Relaxed structures from a DFT study of HNEt2 adsorbed on Ru(0001), with a full layer of H in fcc hollows

They can include metastable forms and reference structures, such as a clean host or a free molecule. Learned potentials proposed many of the starting structures, and made any amorphous part.

A slab (C4H27NRu64), relaxed in r2SCAN+rVV10 with the first 32 atoms held:
96
Lattice="10.788 0 0 -5.394 9.3427 0 0 0 28" pbc="T T F"
Ru 0 1.557 5
Ru 2.697 1.557 5
Ru 5.394 1.557 5
Ru 8.091 1.557 5
Ru -1.349 3.893 5
Ru 1.349 3.893 5
Ru 4.045 3.893 5
Ru 6.743 3.893 5
Ru -2.697 6.229 5
Ru 0 6.229 5
Ru 2.697 6.229 5
Ru 5.394 6.229 5
Ru -4.045 8.564 5
Ru -1.349 8.564 5
Ru 1.349 8.564 5
Ru 4.045 8.564 5
Ru 1.349 0.779 7.126
Ru 4.045 0.779 7.126
Ru 6.743 0.779 7.126
Ru 9.44 0.779 7.126
Ru 0 3.114 7.126
Ru 2.697 3.114 7.126
Ru 5.394 3.114 7.126
Ru 8.091 3.114 7.126
Ru -1.349 5.45 7.126
Ru 1.349 5.45 7.126
Ru 4.045 5.45 7.126
Ru 6.743 5.45 7.126
Ru -2.697 7.786 7.126
Ru 0 7.786 7.126
Ru 2.697 7.786 7.126
Ru 5.394 7.786 7.126
Ru 0.005 1.554 9.235
Ru 2.704 1.556 9.229
Ru 5.399 1.554 9.232
Ru 8.097 1.554 9.234
Ru -1.343 3.89 9.232
Ru 1.354 3.889 9.231
Ru 4.051 3.891 9.232
Ru 6.747 3.89 9.229
Ru -2.692 6.226 9.232
Ru 0.006 6.226 9.232
Ru 2.703 6.226 9.231
Ru 5.399 6.227 9.234
Ru -4.041 8.562 9.235
Ru -1.344 8.562 9.231
Ru 1.354 8.562 9.231
Ru 4.051 8.562 9.234
Ru 1.355 0.774 11.342
Ru 4.055 0.776 11.336
Ru 6.75 0.774 11.338
Ru 9.446 0.777 11.341
Ru 0.009 3.114 11.335
Ru 2.707 3.111 11.336
Ru 5.404 3.111 11.336
Ru 8.097 3.111 11.337
Ru -1.341 5.446 11.337
Ru 1.357 5.446 11.336
Ru 4.052 5.446 11.338
Ru 6.751 5.444 11.336
Ru -2.686 7.781 11.335
Ru 0.007 7.782 11.336
Ru 2.705 7.782 11.336
Ru 5.402 7.779 11.341
H 0.033 0.01 12.357
H 2.703 0.003 12.367
H -1.345 2.344 12.362
H 1.364 2.323 12.367
H 4.056 2.33 12.373
H 6.756 2.329 12.375
H -2.685 4.667 12.376
H 0.01 4.674 12.371
H 2.706 4.662 12.375
H 5.405 4.67 12.375
H -4.027 6.989 12.362
H -1.331 6.998 12.372
H 1.359 7.002 12.372
H 4.04 6.996 12.372
H 0.007 9.338 12.375
H 2.694 9.327 12.372
H 9.68 0.829 14.199
H 5.553 7.961 14.19
H 0.242 2.967 14.438
H -2.709 8.031 14.446
H 1.362 0.771 14.481
C -0.555 1.08 15.129
C -4.743 8.306 15.125
N 0.726 0.407 15.189
C -0.395 2.583 15.24
H -1.362 3.083 15.159
H -3.433 6.589 15.153
C -3.37 7.675 15.242
H 5.399 7.969 15.942
H 9.619 0.7 15.952
H 0.064 2.853 16.192
H -2.91 7.927 16.198

A slab (C4H27NRu64), relaxed in r2SCAN+rVV10 with the first 32 atoms held:
96
Lattice="10.788 0 0 -5.394 9.3427 0 0 0 28" pbc="T T F"
Ru 0 1.557 5
Ru 2.697 1.557 5
Ru 5.394 1.557 5
Ru 8.091 1.557 5
Ru -1.349 3.893 5
Ru 1.349 3.893 5
Ru 4.045 3.893 5
Ru 6.743 3.893 5
Ru -2.697 6.229 5
Ru 0 6.229 5
Ru 2.697 6.229 5
Ru 5.394 6.229 5
Ru -4.045 8.564 5
Ru -1.349 8.564 5
Ru 1.349 8.564 5
Ru 4.045 8.564 5
Ru 1.349 0.779 7.126
Ru 4.045 0.779 7.126
Ru 6.743 0.779 7.126
Ru 9.44 0.779 7.126
Ru 0 3.114 7.126
Ru 2.697 3.114 7.126
Ru 5.394 3.114 7.126
Ru 8.091 3.114 7.126
Ru -1.349 5.45 7.126
Ru 1.349 5.45 7.126
Ru 4.045 5.45 7.126
Ru 6.743 5.45 7.126
Ru -2.697 7.786 7.126
Ru 0 7.786 7.126
Ru 2.697 7.786 7.126
Ru 5.394 7.786 7.126
Ru 0.004 1.555 9.23
Ru 2.702 1.555 9.237
Ru 5.399 1.554 9.233
Ru 8.096 1.555 9.232
Ru -1.344 3.89 9.232
Ru 1.354 3.89 9.233
Ru 4.05 3.89 9.233
Ru 6.748 3.89 9.229
Ru -2.691 6.226 9.232
Ru 0.004 6.226 9.23
Ru 2.702 6.226 9.232
Ru 5.399 6.225 9.232
Ru -4.041 8.561 9.23
Ru -1.344 8.563 9.234
Ru 1.353 8.561 9.232
Ru 4.051 8.562 9.231
Ru 1.356 0.774 11.341
Ru 4.056 0.773 11.342
Ru 6.751 0.774 11.338
Ru 9.446 0.773 11.337
Ru 0.005 3.111 11.334
Ru 2.704 3.114 11.342
Ru 5.404 3.112 11.336
Ru 8.097 3.112 11.336
Ru -1.34 5.446 11.337
Ru 1.356 5.445 11.337
Ru 4.054 5.447 11.338
Ru 6.751 5.444 11.336
Ru -2.69 7.779 11.334
Ru 0.007 7.783 11.337
Ru 2.704 7.782 11.336
Ru 5.4 7.782 11.337
H 1.351 2.312 12.359
H 4.071 2.341 12.36
H 6.75 2.329 12.374
H 9.44 2.327 12.368
H -2.684 4.667 12.376
H 0.011 4.671 12.37
H 2.706 4.684 12.374
H 5.403 4.663 12.375
H -1.334 7.001 12.37
H 1.357 7.001 12.373
H 4.058 7.002 12.374
H 6.746 6.996 12.369
H -5.384 9.338 12.376
H -2.706 9.341 12.359
H 0.023 9.328 12.375
H 2.708 9.339 12.374
H 3.87 0.797 14.206
H 2.586 2.976 14.206
H 1.408 0.813 14.523
H 0.063 2.876 14.462
H -2.834 7.981 14.467
C 3.336 0.538 15.145
C 2.1 2.634 15.144
N 2.046 1.19 15.222
H 0.766 4.333 15.162
H -1.217 7.892 15.164
C 0.718 3.247 15.256
C -2.19 8.376 15.259
H 3.957 0.93 15.958
H 2.741 2.989 15.958
H 0.261 2.994 16.214
H -2.63 8.1 16.219

A slab (C4H27NRu64), relaxed in r2SCAN+rVV10 with the first 32 atoms held:
96
Lattice="10.788 0 0 -5.394 9.3427 0 0 0 28" pbc="T T F"
Ru 0 1.557 5
Ru 2.697 1.557 5
Ru 5.394 1.557 5
Ru 8.091 1.557 5
Ru -1.349 3.893 5
Ru 1.349 3.893 5
Ru 4.045 3.893 5
Ru 6.743 3.893 5
Ru -2.697 6.229 5
Ru 0 6.229 5
Ru 2.697 6.229 5
Ru 5.394 6.229 5
Ru -4.045 8.564 5
Ru -1.349 8.564 5
Ru 1.349 8.564 5
Ru 4.045 8.564 5
Ru 1.349 0.779 7.126
Ru 4.045 0.779 7.126
Ru 6.743 0.779 7.126
Ru 9.44 0.779 7.126
Ru 0 3.114 7.126
Ru 2.697 3.114 7.126
Ru 5.394 3.114 7.126
Ru 8.091 3.114 7.126
Ru -1.349 5.45 7.126
Ru 1.349 5.45 7.126
Ru 4.045 5.45 7.126
Ru 6.743 5.45 7.126
Ru -2.697 7.786 7.126
Ru 0 7.786 7.126
Ru 2.697 7.786 7.126
Ru 5.394 7.786 7.126
Ru 0.004 1.553 9.224
Ru 2.703 1.553 9.231
Ru 5.4 1.554 9.224
Ru 8.097 1.554 9.234
Ru -1.346 3.892 9.227
Ru 1.353 3.889 9.229
Ru 4.052 3.89 9.231
Ru 6.749 3.889 9.223
Ru 0.003 6.227 9.232
Ru 2.703 6.226 9.229
Ru 5.4 6.226 9.232
Ru -4.035 8.559 9.247
Ru -1.349 8.556 9.249
Ru 1.35 8.562 9.228
Ru 4.051 8.563 9.223
Ru -2.69 6.234 9.25
Ru 1.348 0.785 11.335
Ru 4.061 0.787 11.33
Ru 6.751 0.776 11.331
Ru 9.447 0.774 11.332
Ru 0.005 3.11 11.33
Ru 2.704 3.114 11.334
Ru 5.402 3.111 11.335
Ru 8.096 3.108 11.33
Ru -1.332 5.442 11.336
Ru 1.357 5.445 11.333
Ru 4.051 5.444 11.334
Ru 6.744 5.434 11.329
Ru 0.013 7.775 11.335
Ru 2.704 7.785 11.33
Ru 5.387 7.783 11.333
Ru -2.686 7.78 11.428
H 2.702 0.136 12.325
H 6.638 6.943 12.32
H -1.344 2.329 12.369
H 1.351 2.333 12.372
H 4.064 2.34 12.373
H 6.755 2.329 12.373
H -2.677 4.672 12.358
H 0.015 4.658 12.373
H 2.706 4.667 12.372
H 5.399 4.657 12.375
H -1.253 6.945 12.366
H 1.369 7.001 12.372
H 4.045 7.004 12.37
H -5.362 9.328 12.384
H 0.007 9.327 12.358
H 2.706 9.341 12.37
H -3.266 5.817 14.039
H 3.971 0.054 14.128
N -2.834 7.873 14.105
H -3.62 8.515 14.056
H 5.407 7.007 14.63
H -0.855 7.852 14.729
C -3.263 6.629 14.774
C -1.702 8.543 14.751
C 6.145 6.75 15.394
H -2.515 6.363 15.525
H 5.841 5.8 15.838
H 2.584 0.395 16.178
H 6.12 7.519 16.169
C -1.985 9.021 16.169
H 4.29 0.176 16.577
H -2.243 8.197 16.837

A slab (C4H27NRu64), relaxed in rev-vdW-DF2 with the first 32 atoms held:
96
Lattice="10.8452 0 0 -5.4226 9.3922 0 0 0 28.1484" pbc="T T F"
Ru 0 1.565 5.027
Ru 2.711 1.565 5.027
Ru 5.423 1.565 5.027
Ru 8.134 1.565 5.027
Ru -1.356 3.914 5.027
Ru 1.356 3.914 5.027
Ru 4.066 3.914 5.027
Ru 6.779 3.914 5.027
Ru -2.711 6.262 5.027
Ru 0 6.262 5.027
Ru 2.711 6.262 5.027
Ru 5.423 6.262 5.027
Ru -4.066 8.609 5.027
Ru -1.356 8.609 5.027
Ru 1.356 8.609 5.027
Ru 4.066 8.609 5.027
Ru 1.356 0.783 7.164
Ru 4.066 0.783 7.164
Ru 6.779 0.783 7.164
Ru 9.49 0.783 7.164
Ru 0 3.131 7.164
Ru 2.711 3.131 7.164
Ru 5.423 3.131 7.164
Ru 8.134 3.131 7.164
Ru -1.356 5.479 7.164
Ru 1.356 5.479 7.164
Ru 4.066 5.479 7.164
Ru 6.779 5.479 7.164
Ru -2.711 7.827 7.164
Ru 0 7.827 7.164
Ru 2.711 7.827 7.164
Ru 5.423 7.827 7.164
Ru 0.011 1.559 9.294
Ru 2.711 1.558 9.296
Ru 5.426 1.563 9.275
Ru 8.139 1.564 9.274
Ru -1.352 3.909 9.272
Ru 1.361 3.91 9.28
Ru 4.073 3.909 9.273
Ru 6.784 3.911 9.283
Ru -2.708 6.261 9.277
Ru 0.005 6.258 9.278
Ru 2.717 6.259 9.279
Ru 5.429 6.258 9.273
Ru -4.061 8.613 9.294
Ru -1.352 8.608 9.28
Ru 1.361 8.608 9.277
Ru 4.072 8.607 9.279
Ru 4.08 0.776 11.395
Ru 6.784 0.781 11.389
Ru 9.486 0.78 11.394
Ru 0 3.135 11.394
Ru 2.726 3.136 11.389
Ru 5.429 3.128 11.392
Ru 8.141 3.127 11.392
Ru -1.351 5.474 11.389
Ru 1.362 5.477 11.393
Ru 4.074 5.475 11.393
Ru 6.783 5.474 11.392
Ru -2.699 7.82 11.392
Ru 0.008 7.823 11.392
Ru 2.715 7.822 11.393
Ru 5.426 7.814 11.39
Ru 1.367 0.775 11.47
H 4.066 2.33 12.436
H 6.787 2.346 12.438
H 1.358 2.452 12.393
H -2.706 4.692 12.439
H 0.004 4.693 12.441
H 2.726 4.7 12.44
H 5.433 4.69 12.44
H -1.337 7.03 12.435
H 1.363 7.04 12.44
H 4.072 7.03 12.438
H -4.064 7.052 12.434
H 5.332 9.333 12.398
H -2.623 9.354 12.428
H 0.014 9.386 12.441
H 2.716 9.391 12.44
H -1.328 2.332 12.451
H 0.344 1.398 14.151
N 1.211 0.864 14.274
H 2.361 2.596 14.267
H 5.639 8.427 14.317
H -2.687 7.987 14.365
H 3.182 1.174 14.902
C 2.222 1.715 14.913
C -4.52 8.993 14.97
C -3.29 8.149 15.27
H -3.606 7.164 15.642
H -5.074 9.192 15.908
H -2.646 8.606 16.035
C 1.868 2.172 16.328
H 0.91 2.715 16.334
H 2.644 2.854 16.705
H 1.79 1.33 17.031

A slab (C4H27NRu64), relaxed in vdW-DF2 with the first 32 atoms held:
96
Lattice="11.1785 0 0 -5.5893 9.6809 0 0 0 29.0136" pbc="T T F"
Ru 0 1.613 5.181
Ru 2.795 1.613 5.181
Ru 5.589 1.613 5.181
Ru 8.384 1.613 5.181
Ru -1.398 4.034 5.181
Ru 1.398 4.034 5.181
Ru 4.191 4.034 5.181
Ru 6.987 4.034 5.181
Ru -2.795 6.455 5.181
Ru 0 6.455 5.181
Ru 2.795 6.455 5.181
Ru 5.589 6.455 5.181
Ru -4.191 8.874 5.181
Ru -1.398 8.874 5.181
Ru 1.398 8.874 5.181
Ru 4.191 8.874 5.181
Ru 1.398 0.807 7.384
Ru 4.191 0.807 7.384
Ru 6.987 0.807 7.384
Ru 9.782 0.807 7.384
Ru 0 3.227 7.384
Ru 2.795 3.227 7.384
Ru 5.589 3.227 7.384
Ru 8.384 3.227 7.384
Ru -1.398 5.647 7.384
Ru 1.398 5.647 7.384
Ru 4.191 5.647 7.384
Ru 6.987 5.647 7.384
Ru -2.795 8.068 7.384
Ru 0 8.068 7.384
Ru 2.795 8.068 7.384
Ru 5.589 8.068 7.384
Ru 0.01 1.608 9.576
Ru 2.797 1.607 9.577
Ru 5.594 1.611 9.561
Ru 8.39 1.612 9.561
Ru -1.393 4.03 9.559
Ru 1.403 4.031 9.565
Ru 4.199 4.03 9.56
Ru 6.992 4.031 9.569
Ru -2.79 6.452 9.562
Ru 0.005 6.45 9.564
Ru 2.801 6.451 9.565
Ru 5.596 6.45 9.56
Ru -4.186 8.876 9.576
Ru -1.392 8.872 9.566
Ru 1.403 8.872 9.564
Ru 4.198 8.872 9.565
Ru 4.204 0.802 11.747
Ru 6.992 0.805 11.742
Ru 9.781 0.804 11.746
Ru 0.001 3.23 11.745
Ru 2.808 3.231 11.741
Ru 5.593 3.223 11.745
Ru 8.393 3.223 11.744
Ru -1.393 5.643 11.742
Ru 1.404 5.646 11.745
Ru 4.199 5.643 11.745
Ru 6.992 5.645 11.745
Ru -2.784 8.062 11.742
Ru 0.008 8.064 11.745
Ru 2.799 8.063 11.744
Ru 5.593 8.057 11.743
Ru 1.407 0.801 11.79
H 1.4 2.497 12.733
H 5.526 9.636 12.742
H 8.387 0 12.769
H -1.375 2.408 12.781
H 4.188 2.407 12.771
H 6.993 2.421 12.766
H -2.792 4.838 12.768
H 0.003 4.838 12.77
H 2.805 4.843 12.77
H 5.598 4.836 12.769
H -4.191 7.269 12.768
H -1.386 7.251 12.767
H 1.403 7.258 12.769
H 4.197 7.252 12.769
H -2.73 9.653 12.756
H 0.01 9.677 12.771
H 0.396 1.464 14.768
N 1.25 0.929 14.921
H 2.409 2.657 14.879
H -2.929 8.257 14.903
H 5.764 8.83 15.011
C 2.275 1.801 15.545
H 3.224 1.259 15.55
C -4.674 9.345 15.63
C -3.456 8.434 15.842
H -3.787 7.47 16.233
H -2.748 8.858 16.557
H -5.154 9.545 16.599
C 1.938 2.307 16.964
H 0.993 2.857 16.964
H 2.722 2.984 17.312
H 1.858 1.488 17.682
